Relaxed structures: BaTiO3/Ba0.5Pb0.5TiO3 on SrTiO3(001)

Each layer is strained to the substrate's lattice, and an alloy is one ordered cell. In a superlattice, the layers' middles were held while the interfaces relaxed.

A superlattice of the two layers (Ba18O72Pb6Ti24), relaxed in r2SCAN:
120
Lattice="5.524 0 0 0 5.524 0 0 0 48.4704" pbc="T T T"
Ti 0.002 0 0.002
O 1.379 1.383 0.002
O 4.146 1.384 0.002
Ti 2.764 2.762 0.002
O 1.379 4.141 0.002
O 4.146 4.14 0.002
O 0 0 2.007
Ba 2.763 0 2.002
Pb 0.002 2.762 2.019
O 2.762 2.762 2.007
Ti 0 0 4.013
O 1.374 1.388 4.013
O 4.15 1.388 4.013
Ti 2.762 2.762 4.013
O 1.374 4.136 4.013
O 4.15 4.136 4.013
O 0 0 6.019
Ba 2.762 0 6.019
Pb 0 2.762 6.021
O 2.762 2.762 6.019
Ti 0 0 8.025
O 1.374 1.388 8.025
O 4.15 1.388 8.025
Ti 2.762 2.762 8.025
O 1.374 4.136 8.025
O 4.15 4.136 8.025
O 0 0 10.031
Ba 2.762 0 10.031
Pb 0 2.762 10.031
O 2.762 2.762 10.031
Ti 0 0 12.037
O 1.374 1.388 12.037
O 4.15 1.388 12.037
Ti 2.762 2.762 12.037
O 1.374 4.136 12.037
O 4.15 4.136 12.037
O 0 0 14.043
Ba 2.762 0 14.043
Pb 0 2.762 14.043
O 2.762 2.762 14.043
Ti 0 0 16.053
O 1.374 1.388 16.052
O 4.149 1.388 16.053
Ti 2.762 2.762 16.053
O 1.374 4.136 16.052
O 4.15 4.136 16.052
O 0 0 18.061
Ba 2.762 0 18.061
Pb 0 2.762 18.059
O 2.762 2.762 18.061
Ti 0 0 20.072
O 1.374 1.388 20.071
O 4.15 1.388 20.071
Ti 2.762 2.762 20.072
O 1.374 4.136 20.071
O 4.15 4.136 20.071
O 0 0 22.078
Ba 2.762 0 22.085
Pb 0 2.762 22.065
O 2.762 2.762 22.078
Ti 0 0 24.087
O 1.379 1.383 24.085
O 4.145 1.383 24.085
Ti 2.762 2.762 24.087
O 1.379 4.141 24.085
O 4.145 4.141 24.085
O 0 0 26.121
Ba 2.762 0 26.124
Ba 0 2.762 26.115
O 2.762 2.762 26.121
Ti 0 0 28.156
O 1.381 1.381 28.155
O 4.143 1.381 28.155
Ti 2.762 2.762 28.156
O 1.381 4.143 28.155
O 4.143 4.143 28.155
O 0 0 30.188
Ba 2.762 0 30.189
Ba 0 2.762 30.188
O 2.762 2.762 30.188
Ti 0 0 32.223
O 1.381 1.381 32.223
O 4.143 1.381 32.223
Ti 2.762 2.762 32.223
O 1.381 4.143 32.223
O 4.143 4.143 32.223
O 0 0 34.254
Ba 2.762 0 34.254
Ba 0 2.762 34.254
O 2.762 2.762 34.254
Ti 0 0 36.285
O 1.381 1.381 36.285
O 4.143 1.381 36.285
Ti 2.762 2.762 36.285
O 1.381 4.143 36.285
O 4.143 4.143 36.285
O 0 0 38.316
Ba 2.762 0 38.316
Ba 0 2.762 38.316
O 2.762 2.762 38.316
Ti 0 0 40.347
O 1.381 1.381 40.347
O 4.143 1.381 40.347
Ti 2.762 2.762 40.347
O 1.381 4.143 40.347
O 4.143 4.143 40.347
O 0 0 42.378
Ba 2.762 0 42.378
Ba 0 2.762 42.378
O 2.762 2.762 42.378
Ti 0.001 0 44.409
O 1.382 1.381 44.409
O 4.143 1.381 44.409
Ti 2.763 2.762 44.409
O 1.382 4.143 44.409
O 4.143 4.143 44.409
O 0 0 46.439
Ba 2.763 0 46.436
Ba 0.001 2.762 46.446
O 2.763 2.762 46.439
